Relaxed structures: amorphous SiO2/HfO2 with an oxide layer of 75% Sr and 25% Gd

Each slab has the added oxide between SiO2 below and HfO2 above. Learned potentials melted, quenched and relaxed it. DFT then relaxed only its middle, for up to 12 steps.

A slab (Gd2Hf24O105Si24Sr6), relaxed in r2SCAN:
161
Lattice="10.5 0 0 0 10.5 0 0 0 29" pbc="T T F"
O 7.487 4.775 5.085
O 4.785 4.361 5.194
O 6.222 2.207 5.357
O 9.976 4.324 5.519
O 2.153 3.563 5.554
Si 6.265 3.812 5.643
O 9.567 6.902 5.55
O 0.274 1.742 5.844
Si 8.825 5.439 5.848
O 1.538 8.068 5.771
O 9.984 9.557 5.939
O 6.051 10.086 5.917
O 8.296 1.01 6.011
Si 0.625 3.317 6.089
Si 3.409 4.463 6.077
O 2.889 5.972 6.099
O 4.306 8.141 6.174
Si 6.728 1.001 6.341
Si 10.488 8.053 6.288
Si 9.77 0.587 6.432
Si 2.859 7.511 6.539
Si 5.507 8.925 6.92
O 6.395 3.799 7.264
O 8.242 5.737 7.335
O 6.797 7.999 7.359
O 0.604 3.731 7.643
O 3.838 4.085 7.611
O 0.049 7.833 7.94
O 9.853 0.628 8.039
O 6.477 1.127 7.969
O 2.609 7.785 8.123
Si 7.15 6.618 8.152
O 4.895 9.647 8.239
Si 5.287 4.387 8.273
O 5.663 5.964 8.34
Si 1.298 8.205 8.954
Si 5.857 0.166 9.146
Si 0.412 3.528 9.246
O 1.306 9.803 9.163
Si 0.377 0.632 9.326
O 1.145 2.072 9.376
O 5.15 3.811 9.726
O 7.5 6.919 9.662
O 9.416 3.365 9.94
O 4.783 0.978 10.041
O 1.037 4.843 9.967
O 6.91 9.939 10.062
O 1.725 7.356 10.322
O 9.88 6.96 10.573
Sr 4.528 7.095 10.564
O 10.403 0.536 10.906
Si 0.745 6.152 10.929
Si 8.348 6.763 11.035
O 7.037 2.981 11.227
Si 8.52 3.64 11.3
Si 5.546 3.698 11.299
O 2.616 0.833 11.384
Si 4.189 1.116 11.528
O 8.296 5.215 11.496
O 5.434 5.165 11.899
Si 1.147 0.745 12.042
O 4.54 2.632 12.006
O 7.735 7.718 12.124
Sr 7.699 10.11 12.23
O 0.87 5.747 12.452
O 4.894 0.1 12.596
O 9.136 3.066 12.662
O 4.563 7.938 12.685
O 0.955 2.141 12.836
O 1.093 9.944 12.938
Si 4.776 9.245 13.598
Sr 6.385 6.455 13.727
Si 10.231 2.65 13.788
O 10.171 7.896 13.977
O 6.245 9.159 14.309
Hf 0.118 6.012 14.36
O 9.569 1.276 14.477
O 8.587 5.656 14.482
Hf 1.394 8.774 14.484
O 3.464 9.405 14.589
O 0.052 3.844 14.862
O 1.881 6.911 15.017
O 1.372 1.715 15.599
Si 0.024 0.846 15.779
Sr 8.393 8.544 15.775
O 0.278 9.757 15.833
O 7.327 3.396 16.224
Hf 8.3 5.037 16.356
O 10.112 6.41 16.405
Sr 3.589 0.498 16.49
O 6.974 6.582 16.521
O 9.845 1.518 17.088
Sr 3.344 6.858 17.144
Hf 0.777 3.026 17.264
Gd 7.46 1.69 17.642
O 9.546 4.027 17.841
O 1.651 4.848 17.767
O 8.209 9.977 17.761
O 5.488 0.859 17.85
O 2.255 1.827 17.879
O 2.46 9.309 17.983
O 5.244 5.136 18.216
O 5.102 8.049 18.183
Hf 0.046 6.409 18.321
O 8.52 6.031 18.491
Hf 6.501 6.725 18.52
O 10.3 8.276 19.03
O 1.917 6.898 19.188
O 7.167 3.087 19.379
Gd 5.455 9.83 19.427
O 0.717 3.027 19.505
Hf 1.688 8.898 19.646
Hf 8.689 9.51 19.597
Hf 8.682 4.358 19.73
O 7.273 8.196 19.709
Hf 2.054 1.549 19.756
Hf 5.295 4.003 19.797
Hf 2.058 4.717 19.796
O 3.467 3.05 19.876
O 0.448 0.132 20.145
O 7.325 0.356 20.248
O 0.053 5.406 20.201
O 3.393 0.057 20.252
O 6.964 5.412 20.28
O 3.817 5.483 20.341
O 1.91 4.187 21.886
O 5.412 4.184 21.884
O 8.907 4.186 21.883
O 1.914 9.437 21.89
O 5.407 9.435 21.884
O 8.909 9.435 21.886
O 1.909 1.465 22.082
O 5.407 1.464 22.083
O 8.909 1.462 22.08
O 1.91 6.715 22.08
O 5.41 6.713 22.078
O 8.91 6.714 22.081
Hf 3.658 0.35 22.372
Hf 0.159 0.352 22.371
Hf 7.157 0.351 22.368
Hf 0.159 5.602 22.368
Hf 3.659 5.601 22.366
Hf 7.159 5.601 22.367
Hf 1.909 2.938 23.47
Hf 5.409 2.938 23.471
Hf 8.908 2.938 23.468
Hf 1.911 8.186 23.472
Hf 5.41 8.187 23.468
Hf 8.91 8.187 23.471
O 0.156 4.234 23.842
O 3.66 4.233 23.842
O 7.159 4.235 23.845
O 0.158 9.483 23.846
O 3.662 9.482 23.848
O 7.157 9.484 23.843
O 0.158 1.793 23.895
O 3.657 1.791 23.897
O 7.159 1.792 23.893
O 0.16 7.041 23.895
O 3.661 7.04 23.893
O 7.16 7.042 23.892

A slab (Gd2Hf24O105Si24Sr6), relaxed in r2SCAN:
161
Lattice="10.5 0 0 0 10.5 0 0 0 29" pbc="T T F"
O 8.751 1.072 5.183
O 0.899 1.515 5.3
O 9.747 3.645 5.391
O 7.981 8.925 5.461
O 6.188 0.344 5.661
O 3.649 1.097 5.715
O 9.071 6.394 5.667
Si 9.928 2.061 5.771
Si 7.746 10.481 5.901
O 7.373 4.471 6.04
Si 8.949 4.845 6.172
Si 2.13 1.106 6.299
Si 8.864 7.868 6.342
O 10.311 8.581 6.421
Si 5.07 1.144 6.513
O 5.533 2.681 6.68
O 1.906 10.106 6.875
Si 6.373 3.944 7.19
O 9.815 1.931 7.4
O 2.064 2.247 7.432
O 8.029 0.079 7.506
O 5.334 5.141 7.531
Si 0.784 9.171 7.558
O 9.45 4.824 7.729
O 8.181 7.773 7.827
O 4.922 0.519 8.014
O 1.421 7.861 8.244
Si 9.256 0.728 8.339
O 7.304 3.575 8.484
O 10.433 10.126 8.57
O 3.167 4.187 8.68
Si 4.35 5.271 8.8
Si 2.384 2.801 8.895
O 3.718 6.763 8.879
Si 8.487 4.561 9.026
Si 2.646 7.858 9.288
O 3.191 9.394 9.316
Si 4.103 0.253 9.368
Si 7.724 7.509 9.359
O 7.755 5.912 9.509
O 8.709 1.294 9.71
O 3.193 1.568 9.659
O 6.247 8.137 9.693
O 1.178 3.172 9.89
O 5.12 4.99 10.198
O 9.289 4.029 10.303
O 8.721 8.114 10.497
O 5.156 10.43 10.555
O 2.16 7.389 10.752
Si 5.662 8.945 10.994
Si 0.162 3.567 11.1
Si 8.866 1.327 11.308
O 10.256 2.074 11.736
Si 5.313 5.123 11.818
O 4.431 8.215 11.765
O 9.158 10.32 11.778
O 7.631 2.115 11.918
Si 8.464 8.866 11.943
Si 3.144 7.221 12.038
O 6.846 9.102 12.069
O 0.431 4.555 12.288
O 3.827 5.764 12.343
O 6.499 6.072 12.289
O 5.494 3.609 12.427
Sr 1.415 0.19 12.697
Si 6.667 2.692 13.109
Sr 8.828 5.664 13.064
O 2.199 7.79 13.19
O 9.014 8.072 13.195
O 2.671 1.996 13.711
O 6.125 1.396 13.873
O 7.597 3.605 14.101
O 10.272 0.136 14.331
Sr 6.008 7.519 14.348
O 2.562 9.816 14.73
Si 2.352 8.218 14.803
Sr 9.801 2.275 14.937
O 7.138 9.565 14.927
Sr 3.039 4.487 15.01
Si 6.518 0.519 15.245
O 5.288 5.223 15.223
O 3.637 7.427 15.318
Gd 9.36 9.083 15.34
Hf 3.042 1.199 15.398
O 7.936 6.123 15.392
O 0.966 7.798 15.532
O 5.034 0.473 15.942
Hf 6.878 4.562 15.932
O 7.746 1.351 15.963
O 1.341 2.074 16.097
O 3.937 2.744 16.359
O 6.463 3.002 17.527
O 2.605 5.376 17.487
Sr 4.573 6.844 17.478
O 9.511 8.23 17.544
O 9.8 0.334 17.647
O 9.696 2.879 17.641
O 2.818 0.638 17.731
O 6.583 5.505 17.724
Gd 0.892 6.845 17.651
O 6.544 8.2 17.652
O 9.612 5.573 17.775
Hf 4.764 1.677 17.866
Hf 0.878 1.651 17.962
O 6.392 0.463 18.067
Hf 8.073 1.659 18.08
Hf 8.037 6.973 18.172
O 1.237 8.589 18.951
O 4.428 3.208 19.136
O 4.346 8.587 19.085
O 1.219 3.21 19.153
Hf 9.797 9.526 19.243
Hf 6.268 4.283 19.305
Hf 9.79 4.282 19.261
Hf 2.809 4.525 19.286
Hf 6.234 9.408 19.259
Hf 2.824 9.811 19.336
O 8.017 3.161 19.515
O 8.261 0.446 19.731
O 0.983 0.482 19.733
O 4.567 5.643 19.731
O 1.036 5.684 19.735
O 8.082 8.389 19.652
O 4.52 0.534 19.752
O 8.031 5.674 19.792
O 2.8 4.531 21.385
O 6.302 4.532 21.383
O 9.809 4.539 21.388
O 2.802 9.783 21.381
O 6.306 9.782 21.381
O 9.801 9.788 21.383
O 2.803 1.809 21.578
O 6.305 1.809 21.577
O 9.804 1.816 21.574
O 2.803 7.058 21.579
O 6.305 7.058 21.578
O 9.805 7.064 21.577
Hf 1.051 0.698 21.863
Hf 4.553 0.696 21.865
Hf 8.055 0.696 21.866
Hf 1.053 5.946 21.872
Hf 4.553 5.945 21.868
Hf 8.056 5.947 21.867
Hf 2.803 3.28 22.968
Hf 6.304 3.28 22.966
Hf 9.805 3.282 22.969
Hf 2.805 8.532 22.965
Hf 6.306 8.531 22.966
Hf 9.805 8.534 22.967
O 1.054 4.575 23.348
O 4.552 4.573 23.341
O 8.051 4.574 23.338
O 1.052 9.826 23.336
O 4.553 9.824 23.337
O 8.052 9.825 23.341
O 1.052 2.132 23.392
O 4.554 2.132 23.391
O 8.056 2.133 23.394
O 1.054 7.386 23.395
O 4.554 7.383 23.392
O 8.056 7.383 23.394

A slab (Gd2Hf24O105Si24Sr6), relaxed in r2SCAN:
161
Lattice="10.5 0 0 0 10.5 0 0 0 30" pbc="T T F"
O 8.5 3.417 5.265
O 6.526 1.433 5.784
Si 7.221 2.867 6.185
O 3.839 0.305 6.353
O 5.876 3.805 6.398
Si 9.366 3.855 6.655
Si 5.399 0.698 6.75
O 9.153 5.465 6.807
O 0.466 3.497 6.875
O 6.089 9.77 7.018
O 1.533 9.385 7.205
Si 2.679 0.043 7.501
O 8.234 2.994 7.537
O 3.312 3.668 7.498
O 7.688 7.738 7.595
O 1.906 1.447 7.733
Si 4.943 3.433 7.709
Si 1.785 3.06 7.8
O 5.182 1.82 7.94
Si 8.811 6.591 7.928
O 10.291 7.312 8.12
Si 6.584 8.789 8.185
Si 1.046 8.331 8.383
O 2.461 7.602 8.827
O 5.242 8.067 8.808
O 3.459 9.999 8.847
O 5.672 4.279 8.888
O 8.081 5.749 9.126
O 7.314 9.8 9.234
O 1.367 3.552 9.296
Si 3.756 8.474 9.379
O 0.505 9.265 9.597
Si 5.181 4.096 10.442
O 3.606 4.531 10.601
Si 2.098 3.878 10.721
Si 7.81 5.255 10.703
Si 7.649 10.184 10.754
O 7.861 1.258 10.904
O 8.465 3.788 10.89
O 5.374 2.601 11.003
O 3.897 8.541 10.978
O 6.192 5.18 11.119
Si 0.085 9.161 11.134
O 10.326 1.95 11.424
O 2.259 2.409 11.403
O 9.007 9.485 11.352
O 0.311 7.602 11.512
O 1.25 5.022 11.562
O 6.38 9.565 11.578
Si 8.764 2.378 11.677
O 8.326 6.248 11.886
O 1.067 10.217 11.935
Si 4.787 9.475 12
O 4.13 0.484 12.059
Si 1.177 1.389 12.129
Si 0.85 6.377 12.409
Si 5.026 1.874 12.453
O 6.221 1.252 13.299
O 8.654 2.468 13.256
O 4.374 3.074 13.334
O 1.99 7.006 13.344
O 4.745 8.718 13.403
Si 8.518 6.216 13.548
O 10.224 5.925 13.555
O 1.474 1.541 13.7
Sr 4.242 6.094 13.674
Sr 6.979 9.627 14.181
O 8.222 7.607 14.281
Sr 2.485 9.521 14.319
O 7.781 5.053 14.366
Sr 10.449 3.425 14.511
O 2.244 4.725 14.754
Sr 6.971 2.801 14.983
Gd 3.187 2.611 15.173
Hf 1.384 6.36 15.433
O 3.172 7.429 15.523
O 3.91 0.511 15.706
O 0.564 8.375 15.873
O 7.012 0.437 16.247
O 10.248 5.281 16.28
O 1.369 2.466 16.383
O 4.947 3.24 16.411
O 5.572 8.422 16.508
Sr 7.598 7.017 16.709
O 9.19 2.881 16.804
Hf 5.155 10.331 17.03
O 9.655 10.463 16.997
O 5.175 5.735 17.112
Si 0.27 9.234 17.202
O 2.06 6.13 17.3
Hf 3.974 7.355 17.32
Si 9.639 4.333 17.436
O 1.487 10.295 17.608
Hf 0.322 1.585 17.672
Si 5.09 4.195 17.689
Hf 7.826 0.574 18.103
O 8.515 5.194 18.2
O 3.795 9.246 18.242
O 5.975 0.89 18.527
O 10.488 8.357 18.521
O 0.29 3.888 18.608
O 6.358 3.897 18.637
O 7.609 9.167 18.554
O 3.713 3.942 18.669
Hf 2.007 5.251 19.035
O 9.242 1.691 19.248
O 3.48 6.633 19.226
O 1.29 1.492 19.497
Hf 2.547 10.308 19.456
O 6.351 6.669 19.68
Hf 7.463 5.019 19.922
O 3.837 1.098 20.138
O 1.029 6.263 20.314
O 8.713 6.79 20.426
Hf 7.319 8.373 20.362
Hf 10.466 2.786 20.454
Hf 3.872 2.966 20.502
Hf 10.444 7.877 20.477
O 2.008 3.782 20.816
O 8.95 4.002 20.934
O 1.734 9.216 20.855
O 5.342 4.334 21.012
Gd 4.569 6.78 20.965
O 5.487 8.883 21.008
O 8.995 9.318 21.02
O 0.172 2.742 22.614
O 3.67 2.735 22.615
O 7.166 2.738 22.618
O 0.17 7.992 22.614
O 3.671 7.986 22.606
O 7.171 7.99 22.611
O 0.172 0.018 22.801
O 3.672 0.013 22.809
O 7.173 0.017 22.803
O 0.169 5.269 22.812
O 3.67 5.26 22.802
O 7.172 5.265 22.805
Hf 1.918 4.15 23.097
Hf 5.421 4.146 23.096
Hf 8.921 4.152 23.099
Hf 1.921 9.4 23.093
Hf 5.423 9.399 23.093
Hf 8.922 9.401 23.093
Hf 0.173 1.485 24.195
Hf 3.671 1.483 24.199
Hf 7.172 1.483 24.199
Hf 0.172 6.739 24.2
Hf 3.672 6.734 24.19
Hf 7.172 6.736 24.194
O 1.92 0.335 24.622
O 5.424 0.337 24.62
O 8.922 0.335 24.621
O 1.917 2.777 24.571
O 5.417 2.779 24.575
O 8.923 2.777 24.569
O 1.923 5.588 24.623
O 5.421 5.587 24.616
O 8.919 5.589 24.628
O 1.923 8.029 24.566
O 5.42 8.028 24.564
O 8.921 8.03 24.567

A slab (Gd2Hf24O105Si24Sr6), relaxed in r2SCAN:
161
Lattice="10.5 0 0 0 10.5 0 0 0 29" pbc="T T F"
O 1.021 2.878 5.272
O 8.848 3.365 5.252
O 9.662 0.844 5.403
O 3.728 3.622 5.438
O 8.934 8.699 5.399
O 1.872 5.429 5.459
O 8.555 5.945 5.482
O 5.6 1.878 5.74
O 6.349 4.383 5.734
Si 10.038 2.383 5.792
Si 2.183 3.877 5.867
Si 7.954 4.515 5.998
O 3.03 7.819 6.086
Si 8.817 10.15 6.134
Si 5.149 3.364 6.186
Si 9.135 7.288 6.201
O 4.617 9.996 6.255
O 7.244 10.468 6.251
Si 1.817 6.752 6.414
O 0.26 7.228 6.379
Si 5.798 0.552 6.631
Si 4.233 8.568 6.921
O 5.679 7.827 7.116
O 10.024 2.492 7.42
O 2.139 3.711 7.488
O 8.171 4.303 7.614
O 8.223 7.359 7.56
O 9.385 9.998 7.635
O 4.959 3.397 7.813
O 2.187 6.271 7.925
O 5.723 0.973 8.213
Si 6.803 7.678 8.285
Si 9.48 3.697 8.362
O 3.749 8.803 8.435
O 1.15 9.013 8.433
O 0.044 4.913 8.464
Si 1.66 4.864 8.521
O 3.047 1.338 8.734
Si 4.56 2.062 8.686
Si 10.202 9.527 8.917
O 6.853 9.184 9.034
O 6.414 6.574 9.33
Si 2.469 8.553 9.342
O 0.444 0.53 9.631
O 9.059 3.143 9.839
Si 2.048 0.717 9.929
O 2.166 4.74 10.046
O 7.491 1.07 10.111
O 9.698 8.597 10.106
O 4.738 2.627 10.193
O 2.703 7.259 10.277
Si 6.647 10.18 10.288
O 2.489 9.724 10.456
O 5.084 0.098 10.696
Si 8.026 2.417 10.892
Sr 5.391 5.388 10.978
Si 2.027 6.019 11.099
O 2.717 1.421 11.303
Si 4.397 1.468 11.295
O 0.482 6.455 11.269
O 6.891 3.478 11.443
Si 10.163 7.846 11.533
O 7.227 9.458 11.631
O 8.759 7.369 12.143
O 8.444 1.9 12.373
O 2.908 5.69 12.378
Si 7.354 8.111 12.545
O 0.489 8.871 12.457
O 6.199 7.027 12.552
O 4.917 1.722 12.753
Sr 2.619 9.929 13.19
Sr 9.511 0.082 13.387
Hf 6.564 2.775 13.392
O 5.407 4.28 13.855
O 7.624 8.68 14.046
O 1.162 1.05 14.33
O 1.234 3.88 14.382
Gd 3.191 5.085 14.466
O 8.098 3.197 14.827
Sr 6.614 6.09 14.766
O 6.24 1.185 14.897
O 4.254 7.104 14.951
Si 1.597 2.428 15.051
O 3.255 2.438 15.266
O 3.97 9.828 15.602
O 8.939 6.815 15.661
O 8.792 10.462 15.752
Hf 7.811 1.689 16.038
Gd 10.285 5.063 15.996
O 1.744 6.12 16.023
Si 4.495 8.294 16.012
Hf 8.102 8.57 16.047
Hf 4.671 1.289 16.266
O 6.102 8.258 16.392
O 0.882 2.67 16.547
O 6.064 2.744 16.852
O 3.695 7.947 17.424
O 8.725 4.612 17.736
O 3.166 1.647 17.803
O 3.299 4.634 17.836
Sr 2.116 9.872 17.883
O 5.33 0.342 17.997
O 8.261 1.833 17.958
Hf 2.257 6.518 17.951
O 8.29 8.473 18.015
Hf 1.864 3.195 18.249
O 0.79 5.054 18.268
Hf 7.032 3.627 18.391
O 0.838 7.801 18.519
O 6.044 5.393 18.655
O 0.09 10.361 18.915
Sr 5.854 8.414 19.079
O 0.304 2.838 19.422
Hf 9.646 8.521 19.414
Hf 4.347 1.328 19.486
Hf 9.42 1.294 19.499
Hf 4.415 4.751 19.549
Hf 9.701 4.788 19.482
O 5.608 2.973 19.625
O 3.25 6.4 19.84
O 3.091 3.075 19.975
O 8.344 3.285 20.011
O 8.898 6.596 19.959
O 3.316 10.226 19.983
O 8.337 10.117 20.06
O 4.45 1.364 21.631
O 9.697 1.361 21.611
O 4.448 4.862 21.63
O 9.698 4.856 21.615
O 4.451 8.358 21.63
O 9.698 8.361 21.613
O 1.922 1.36 21.818
O 7.169 1.357 21.815
O 1.924 4.856 21.821
O 7.169 4.858 21.808
O 1.925 8.361 21.82
O 7.17 8.357 21.805
Hf 3.04 3.108 22.116
Hf 8.287 3.108 22.093
Hf 3.041 6.609 22.114
Hf 8.289 6.607 22.093
Hf 3.039 10.11 22.113
Hf 8.287 10.107 22.092
Hf 0.446 1.357 23.201
Hf 5.705 1.356 23.212
Hf 0.45 4.855 23.203
Hf 5.706 4.857 23.21
Hf 0.449 8.358 23.201
Hf 5.707 8.355 23.208
O 1.597 3.105 23.637
O 4.411 3.112 23.59
O 6.854 3.108 23.626
O 9.655 3.107 23.568
O 1.596 6.608 23.63
O 4.41 6.609 23.59
O 6.854 6.607 23.624
O 9.656 6.609 23.567
O 1.595 10.108 23.634
O 4.41 10.11 23.585
O 6.853 10.102 23.626
O 9.654 10.113 23.567

A slab (Gd2Hf24O105Si24Sr6), relaxed in r2SCAN:
161
Lattice="10.5 0 0 0 10.5 0 0 0 29" pbc="T T F"
O 0.058 4.29 5.195
O 0.013 8.662 5.187
O 9.067 2.102 5.304
O 8.322 10.027 5.266
O 1.52 6.485 5.438
O 8.272 7.332 5.461
O 2.578 8.879 5.527
O 6.614 1.457 5.585
O 2.605 4.09 5.56
O 8.034 4.657 5.657
Si 9.034 8.709 5.837
Si 8.101 0.973 5.94
Si 9.26 3.594 5.864
Si 1.323 4.971 5.935
Si 1.286 8.006 5.916
O 4.25 2.17 6.044
O 4.821 10.1 5.95
O 4.728 7.453 6.081
Si 5.319 1.043 6.44
O 4.949 4.838 6.383
Si 3.943 8.838 6.377
Si 3.852 3.66 6.473
Si 8.076 6.075 6.465
Si 5.199 6.271 7.087
O 6.773 6.34 7.348
O 9.481 3.463 7.481
O 9.29 6.03 7.546
O 1.049 8.034 7.528
O 9.126 8.83 7.461
O 8.233 0.871 7.563
O 1.112 4.947 7.563
O 5.707 0.946 8.031
O 3.523 3.583 8.033
O 3.565 8.89 7.956
Si 10.117 4.784 8.185
O 4.507 6.543 8.535
Si 10.39 8.672 8.464
Si 7.152 0.854 8.782
O 1.491 1.993 8.81
O 0.073 10.196 9.053
Si 2.85 2.802 9.24
Si 3.397 9.03 9.543
Si 1.166 0.669 9.695
O 7.714 2.08 9.746
O 9.64 4.398 9.718
O 7.242 10.006 9.703
O 10.148 7.747 9.754
O 4.105 1.999 9.907
O 6.947 4.65 9.925
O 2.517 10.345 9.877
Si 8.155 3.686 10.268
O 2.619 7.853 10.31
O 4.814 9.281 10.3
Gd 4.987 5.533 10.41
O 2.221 3.648 10.512
O 6.546 7.345 10.611
Si 6.337 9.018 10.621
O 0.716 1.409 11.112
Si 10.269 7.741 11.365
Si 4.521 2.14 11.493
Si 1.701 2.632 11.721
O 5.016 3.632 11.748
O 8.435 3.426 11.848
O 0.968 6.765 11.915
O 8.928 6.963 11.904
Si 2.551 7.41 11.916
Sr 8.713 0.837 12.018
O 5.575 0.988 12.011
O 10.297 9.194 12.048
O 3.724 6.36 12.104
Si 7.356 7.353 12.089
O 7.119 9.029 12.101
O 3.057 1.837 12.225
O 2.395 8.677 12.918
O 1.101 3.326 12.987
Sr 9.972 4.912 13.202
O 6.851 6.495 13.301
Sr 6.578 3.925 13.63
Si 5.654 0.775 13.703
Hf 0.801 9.54 13.892
O 7.25 0.731 14.028
O 9.911 0.442 14.168
O 4.826 9.984 14.159
O 5.089 2.142 14.296
Sr 2.777 2.527 14.655
O 8.828 3.081 14.826
O 0.122 8.213 15.088
O 2.136 0.021 15.186
O 2.979 7.353 15.434
Sr 8.03 7.743 15.495
Hf 8.569 1.112 15.571
Hf 3.775 9.15 15.616
O 10.175 5.637 15.754
O 7.108 5.37 15.866
O 3.91 4.1 15.961
O 5.567 8.214 16.148
Gd 4.785 6.037 16.211
Hf 8.683 4.356 16.385
Hf 1.12 7.03 16.582
O 7.613 10.054 16.651
O 10.096 0.717 16.899
Hf 1.459 0.492 17.142
O 2.165 2.289 17.081
O 7.894 2.458 17.128
O 1.962 8.911 17.253
O 4.21 10.088 17.454
O 2.472 5.949 17.605
Hf 3.542 3.546 17.828
Hf 6.158 9.192 17.868
O 10.336 7.513 18.134
O 9.142 4.798 18.247
O 4.879 5.155 18.197
O 7.578 7.77 18.302
O 4.981 2.382 18.363
Hf 6.881 2.291 18.799
O 4.621 7.884 18.793
Sr 9.234 9.985 18.848
Hf 3.073 9.19 18.988
Hf 8.951 6.489 19.066
O 1.473 0.164 19.185
O 6.636 0.25 19.184
Hf 3.629 6.105 19.331
O 6.969 4.122 19.596
O 2.644 4.294 19.685
O 2.245 7.541 19.889
O 8.153 1.77 20.528
O 0.337 2.235 20.829
O 0.048 5.607 20.833
O 3.34 10.027 20.792
O 8.262 6.577 20.97
O 8.434 9.407 21.026
O 4.845 5.791 21.087
O 5.749 9.165 21.168
Hf 1.352 3.96 21.332
Hf 6.779 0.511 21.435
Hf 1.638 0.614 21.367
Hf 6.337 4.272 21.353
O 5.642 2.35 21.508
Hf 1.244 7.221 21.589
O 0.786 9.19 21.704
O 2.665 2.51 21.859
Hf 6.916 7.694 22.115
Hf 9.336 2.196 22.278
O 2.28 5.416 22.338
O 7.97 3.691 22.399
Hf 9.125 5.503 22.495
Hf 4.124 9.33 22.571
Hf 9.509 9.474 22.736
O 6.847 5.766 22.802
O 2.828 7.744 22.797
O 0.157 0.746 22.888
O 8.158 0.652 22.943
Hf 4.251 2.101 22.941
O 10.432 3.884 22.921
Hf 4.135 6.004 22.901
O 10.208 7.163 22.981
O 2.929 0.393 23.1
O 5.442 0.411 23.061
O 5.213 7.716 23.334
O 4.582 4.051 23.416
O 7.975 8.452 23.508

A slab (Gd2Hf24O105Si24Sr6), relaxed in r2SCAN:
161
Lattice="10.5 0 0 0 10.5 0 0 0 29" pbc="T T F"
O 4.976 3.59 5.328
O 7.311 4.863 5.379
O 5.118 6.359 5.388
O 6.064 8.851 5.44
O 5.819 0.955 5.529
O 8.697 2.614 5.634
O 8.28 0.032 5.66
O 0.345 1.408 5.706
O 3.318 1.573 5.806
Si 5.746 4.946 5.844
O 3.46 8.271 6.043
Si 4.845 2.131 6.08
O 9.864 5.05 6.137
Si 5.002 7.804 6.117
Si 6.719 10.214 6.065
Si 9.296 1.217 6.21
Si 8.514 4.124 6.191
Si 1.825 1.175 6.384
O 1.703 10.051 6.389
O 1.164 7.209 6.595
Si 2.095 8.552 6.87
Si 0.31 5.913 7.169
O 5.679 4.941 7.477
O 5.481 2.404 7.59
O 1.847 2.175 7.672
O 7.958 3.794 7.688
O 5.318 7.782 7.718
O 6.62 9.999 7.702
O 9.252 0.925 7.839
O 1.253 4.799 7.901
Si 6.4 3.652 8.161
O 9.771 6.56 8.194
O 2.117 8.838 8.468
Si 1.799 3.466 8.65
Si 5.643 9.071 8.651
O 8.858 8.914 8.868
O 4.357 10.012 8.969
Si 8.96 0.033 9.151
O 3.125 4.025 9.374
Si 9.447 7.504 9.485
Si 2.962 9.563 9.645
O 6.628 3.261 9.708
O 7.634 0.649 9.924
O 0.883 2.75 9.862
O 10.188 0.334 10.133
O 5.965 8.402 10.098
O 2.255 0.37 10.261
O 4.336 6.175 10.408
Si 0.917 1.254 10.638
Si 7.069 2.014 10.632
O 8.531 6.678 10.572
O 0.049 7.882 10.666
Si 3.453 4.831 10.803
O 3.421 8.597 10.874
Si 4.766 7.616 10.966
O 5.761 1.509 11.485
O 4.524 3.825 11.469
O 8.167 2.491 11.743
O 2.172 5.137 11.692
Si 9.497 7.261 11.872
Sr 0.046 3.882 12.077
O 0.89 1.508 12.198
O 5.387 7.638 12.438
Si 5.017 2.681 12.45
Sr 7.023 9.86 12.623
O 10.18 6.131 12.781
O 8.683 8.258 12.789
O 3.866 1.974 13.294
O 6.258 3.224 13.339
Sr 2.614 10.346 13.265
Si 7.772 2.635 13.409
O 3.126 7.923 13.752
Si 4.734 8.048 13.945
O 8.888 3.619 13.995
Gd 1.783 6.17 14.043
O 7.925 1.202 14.116
O 3.723 4.715 14.119
O 5.135 9.595 14.121
O 1.051 3.869 14.454
Hf 2.763 3 14.742
Sr 8.391 6.005 14.836
O 5.485 6.995 14.934
O 1.878 1.236 15.122
O 0.171 7.493 15.218
Gd 10.144 1.974 15.309
O 9.898 10.211 15.611
Hf 4.709 5.32 15.744
O 6.514 4.398 15.833
Si 9.887 8.651 16.032
O 2.81 6.381 16.102
O 8.349 8.174 16.415
O 3.335 3.655 16.529
Sr 7.303 0.232 16.573
O 8.709 2.389 16.985
Sr 1.921 0.105 17.326
O 6.018 2.132 17.527
O 0.768 2.285 17.542
O 0.287 8.665 17.468
Hf 7.301 3.682 17.59
O 0.506 5.39 17.625
O 8.225 5.596 17.598
O 5.492 5.876 17.619
Hf 1.808 7.098 17.678
O 5.989 8.952 17.653
Hf 7.052 7.287 17.956
Hf 1.94 3.92 18.117
O 3.08 8.49 18.248
O 3.773 0.493 18.628
O 8.825 0.205 18.677
O 2.808 5.749 18.744
Hf 9.859 1.975 19.009
Hf 4.725 9.245 19.137
Hf 4.962 1.945 19.175
O 3.564 3.46 19.217
O 8.743 3.685 19.204
Hf 9.694 5.546 19.152
Hf 4.636 5.323 19.314
O 8.562 7.496 19.26
Hf 9.875 9.122 19.289
O 0.659 0.255 19.648
O 6.077 3.853 19.565
O 0.625 7.248 19.621
O 0.709 3.778 19.709
O 5.756 7.25 19.675
O 6.007 0.278 19.765
O 4.766 2.028 21.314
O 10.017 2.024 21.313
O 4.768 5.521 21.308
O 10.016 5.526 21.308
O 4.766 9.037 21.306
O 10.014 9.036 21.305
O 2.041 2.026 21.512
O 7.292 2.023 21.502
O 2.038 5.523 21.506
O 7.29 5.519 21.509
O 2.039 9.027 21.502
O 7.288 9.022 21.506
Hf 0.923 0.276 21.797
Hf 6.173 0.273 21.794
Hf 0.925 3.772 21.8
Hf 6.173 3.769 21.799
Hf 0.926 7.276 21.792
Hf 6.179 7.271 21.796
Hf 3.51 2.024 22.899
Hf 8.756 2.02 22.895
Hf 3.511 5.523 22.891
Hf 8.761 5.52 22.894
Hf 3.51 9.028 22.889
Hf 8.761 9.024 22.891
O 2.357 0.273 23.323
O 4.799 0.276 23.268
O 7.606 0.273 23.32
O 10.048 0.272 23.269
O 2.36 3.777 23.326
O 4.801 3.775 23.272
O 7.609 3.768 23.324
O 10.048 3.775 23.268
O 2.364 7.276 23.314
O 4.803 7.277 23.261
O 7.614 7.271 23.32
O 10.053 7.277 23.262
